Relaxed structures from a DFT study of the gas-phase reaction MoH2Cp2 + Si(OSiH3)3 → MoHCp2 + SiH(OSiH3)3; second reactant: a molecular model of an E′ centre, surface modeled: silica

They can include metastable forms and fragments. Learned potentials proposed many of the starting structures.

The products' complex (10 C, 21 H, 1 Mo, 3 O and 4 Si atoms, doublet), relaxed in ωB97X-D3(BJ):
39
pbc="F F F"
Mo -0.485 1.689 1.056
C 0.398 2.811 2.762
H 0.256 3.881 2.902
C -0.442 1.766 3.284
H -1.34 1.903 3.885
C 0.153 0.511 2.937
H -0.235 -0.477 3.181
C 1.338 0.779 2.206
H 2.004 0.028 1.785
C 1.502 2.188 2.092
H 2.326 2.693 1.591
C -2.392 1.065 -0.059
H -2.823 0.069 0.019
C -2.64 2.178 0.811
H -3.339 2.195 1.646
C -1.858 3.289 0.336
H -1.856 4.296 0.748
C -1.142 2.852 -0.826
H -0.459 3.451 -1.426
C -1.473 1.492 -1.055
H -1.074 0.867 -1.851
H -0.011 -1.949 1.089
H 0.358 0.621 0.083
Si 1.732 -4.693 -1.323
H 2.111 -4.014 -2.589
H 1.113 -6.004 -1.632
H 2.949 -4.901 -0.498
O 0.631 -3.795 -0.495
Si 0.405 -2.189 -0.296
O 1.818 -1.461 -0.64
Si 2.402 -0.176 -1.484
H 2.953 0.843 -0.561
H 1.361 0.415 -2.359
H 3.506 -0.685 -2.34
O -0.756 -1.705 -1.331
Si -1.562 -2.326 -2.617
H -1.885 -1.208 -3.537
H -2.819 -2.973 -2.165
H -0.723 -3.326 -3.328

The reactants' complex (10 C, 21 H, 1 Mo, 3 O and 4 Si atoms, doublet), relaxed in ωB97X-D3(BJ):
39
pbc="F F F"
Mo -0.944 -0.62 0.466
C -2.423 1.179 0.552
H -2.307 1.964 1.298
C -1.771 1.139 -0.718
H -1.117 1.904 -1.131
C -2.22 -0.038 -1.392
H -1.928 -0.34 -2.396
C -3.232 -0.647 -0.585
H -3.774 -1.558 -0.832
C -3.351 0.092 0.602
H -4.005 -0.141 1.442
C -0.634 -1.719 2.501
H -0.417 -1.16 3.41
C 0.328 -2.157 1.543
H 1.397 -1.96 1.568
C -0.375 -2.883 0.537
H 0.074 -3.371 -0.326
C -1.746 -2.977 0.935
H -2.535 -3.479 0.375
C -1.904 -2.267 2.135
H -2.838 -2.117 2.676
H -0.191 0.483 1.481
H 0.112 -0.878 -0.805
Si 3.978 0.407 0.399
H 4.775 -0.625 1.109
H 4.343 0.393 -1.043
H 4.298 1.745 0.96
O 2.393 0.045 0.604
Si 1.013 0.728 0.005
O 0.975 2.293 0.558
Si 1.404 3.676 -0.209
H 2.782 3.607 -0.762
H 1.34 4.779 0.784
H 0.455 3.983 -1.314
O 1.365 1.051 -1.6
Si 1.613 0.088 -2.896
H 2.188 -1.224 -2.495
H 0.331 -0.164 -3.61
H 2.549 0.77 -3.824
